Relaxed surfaces of Rh3Zr (Pm-3m)

Miller indices refer to the conventional cell with roughly a = 3.9 Å. A slab's termination, or an adsorbate's site, needn't be the most stable one. Unless it was free, the lattice is the bulk crystal's, which may come from another functional.

A (111) slab (21 Rh and 7 Zr atoms), relaxed in r2SCAN:
28
Lattice="5.5572 0 0 2.7786 4.8126 0 0 0 28.6122" pbc="T T F"
Zr 0 0 7.609
Rh 4.172 2.409 7.555
Rh 6.942 2.409 7.555
Rh 5.557 4.808 7.555
Rh 1.383 0.799 9.77
Rh 4.174 0.799 9.77
Rh 2.779 3.215 9.77
Zr 5.557 3.208 9.763
Rh 5.557 1.605 12.027
Rh 4.169 4.01 12.027
Rh 6.945 4.01 12.027
Zr 2.779 1.604 12.072
Zr 0 0 14.306
Rh 2.779 0 14.306
Rh 1.389 2.406 14.306
Rh 4.168 2.406 14.306
Zr 5.557 3.208 16.54
Rh 1.39 0.803 16.585
Rh 4.167 0.803 16.585
Rh 2.779 3.207 16.585
Zr 2.779 1.604 18.849
Rh 5.557 1.597 18.842
Rh 4.162 4.014 18.842
Rh 6.952 4.014 18.842
Zr 0 0 21.003
Rh 2.779 0.005 21.058
Rh 1.393 2.404 21.058
Rh 4.164 2.404 21.058

A (110) slab (36 Rh and 12 Zr atoms), relaxed in r2SCAN:
48
Lattice="5.5572 0 0 0 7.859 0 0 0 31.6715" pbc="T T F"
Rh 1.4 5.894 7.671
Rh 4.157 5.894 7.671
Rh 2.779 0.005 8.954
Rh 2.779 3.924 8.954
Zr 0 3.961 8.959
Zr 0 7.827 8.959
Rh 1.395 1.965 10.225
Rh 4.162 1.965 10.225
Rh 1.384 5.894 10.29
Rh 4.173 5.894 10.29
Zr 2.779 0.022 11.685
Rh 0 3.934 11.651
Zr 2.779 3.908 11.685
Rh 0 7.855 11.651
Rh 1.377 1.965 13.052
Rh 4.18 1.965 13.052
Rh 1.39 5.894 13.055
Rh 4.168 5.894 13.055
Rh 2.779 3.937 14.442
Rh 2.779 7.851 14.442
Zr 0 3.941 14.459
Zr 0 7.847 14.459
Rh 1.388 1.965 15.821
Rh 4.169 1.965 15.821
Rh 1.391 5.894 15.85
Rh 4.166 5.894 15.85
Rh 0 0.008 17.23
Zr 2.779 0.012 17.213
Rh 0 3.922 17.23
Zr 2.779 3.918 17.213
Rh 1.389 1.965 18.616
Rh 4.168 1.965 18.616
Rh 1.401 5.894 18.62
Rh 4.156 5.894 18.62
Rh 2.779 0.004 20.02
Rh 2.779 3.925 20.02
Zr 0 3.951 19.986
Zr 0 7.837 19.986
Rh 1.395 1.965 21.382
Rh 4.162 1.965 21.382
Rh 1.383 5.894 21.446
Rh 4.174 5.894 21.446
Zr 2.779 0.032 22.712
Rh 0 3.935 22.717
Zr 2.779 3.898 22.712
Rh 0 7.854 22.717
Rh 1.379 1.965 24.001
Rh 4.178 1.965 24.001

A (221) slab (48 Rh and 16 Zr atoms), relaxed in r2SCAN:
64
Lattice="5.5572 0 0 0 16.6715 0 0 0 25.4787" pbc="T T F"
Rh 1.387 1.312 7.658
Rh 4.17 1.312 7.658
Rh 0 15.724 8.247
Rh 2.779 7.349 8.259
Zr 2.779 15.783 8.273
Zr 0 7.363 8.353
Rh 1.392 5.101 8.864
Rh 4.165 5.101 8.864
Rh 1.397 13.465 8.887
Rh 4.16 13.465 8.887
Rh 0 2.833 9.425
Zr 2.779 2.758 9.468
Zr 0 11.125 9.534
Rh 2.779 11.131 9.504
Rh 1.399 8.835 10.047
Rh 4.158 8.835 10.047
Rh 1.4 0.464 10.15
Rh 4.158 0.464 10.15
Rh 0 6.505 10.784
Zr 2.779 6.489 10.772
Zr 0 14.805 10.798
Rh 2.779 14.831 10.81
Rh 1.393 4.16 11.437
Rh 4.164 4.16 11.437
Rh 1.386 12.498 11.444
Rh 4.171 12.498 11.444
Zr 0 1.876 12.073
Rh 2.779 1.858 12.079
Rh 0 10.19 12.051
Zr 2.779 10.179 12.055
Rh 1.381 7.866 12.734
Rh 4.176 7.866 12.734
Rh 1.381 16.215 12.745
Rh 4.176 16.215 12.745
Zr 0 5.533 13.405
Rh 2.779 5.551 13.4
Rh 0 13.891 13.428
Zr 2.779 13.902 13.423
Rh 1.393 3.25 14.041
Rh 4.164 3.25 14.041
Rh 1.386 11.583 14.035
Rh 4.171 11.583 14.035
Rh 0 0.905 14.695
Zr 2.779 0.92 14.707
Rh 2.779 9.25 14.669
Zr 0 9.276 14.681
Rh 1.4 6.946 15.329
Rh 4.158 6.946 15.329
Rh 1.399 15.246 15.432
Rh 4.158 15.246 15.432
Zr 0 12.956 15.945
Zr 2.779 4.652 16.011
Rh 2.779 12.95 15.975
Rh 0 4.577 16.054
Rh 1.392 2.309 16.615
Rh 4.165 2.309 16.615
Rh 1.397 10.616 16.591
Rh 4.16 10.616 16.591
Zr 0 0.047 17.125
Rh 2.779 0.06 17.22
Zr 2.779 8.298 17.206
Rh 0 8.357 17.232
Rh 1.387 6.098 17.821
Rh 4.17 6.098 17.821

A (100) slab (12 Rh and 4 Zr atoms), relaxed in r2SCAN with the first 8 atoms held:
16
Lattice="3.9295 0 0 0 3.9295 0 0 0 28.7533" pbc="T T F"
Rh 1.965 0 11.43
Rh 0 1.965 11.43
Zr 0 0 13.394
Rh 1.965 1.965 13.394
Rh 1.965 0 15.359
Rh 0 1.965 15.359
Zr 0 0 17.324
Rh 1.965 1.965 17.324
Rh 1.965 0 7.593
Rh 0 1.965 7.593
Zr 0 0 9.445
Rh 1.965 1.965 9.493
Rh 1.965 0 19.303
Rh 0 1.965 19.303
Zr 0 0 21.152
Rh 1.965 1.965 21.222
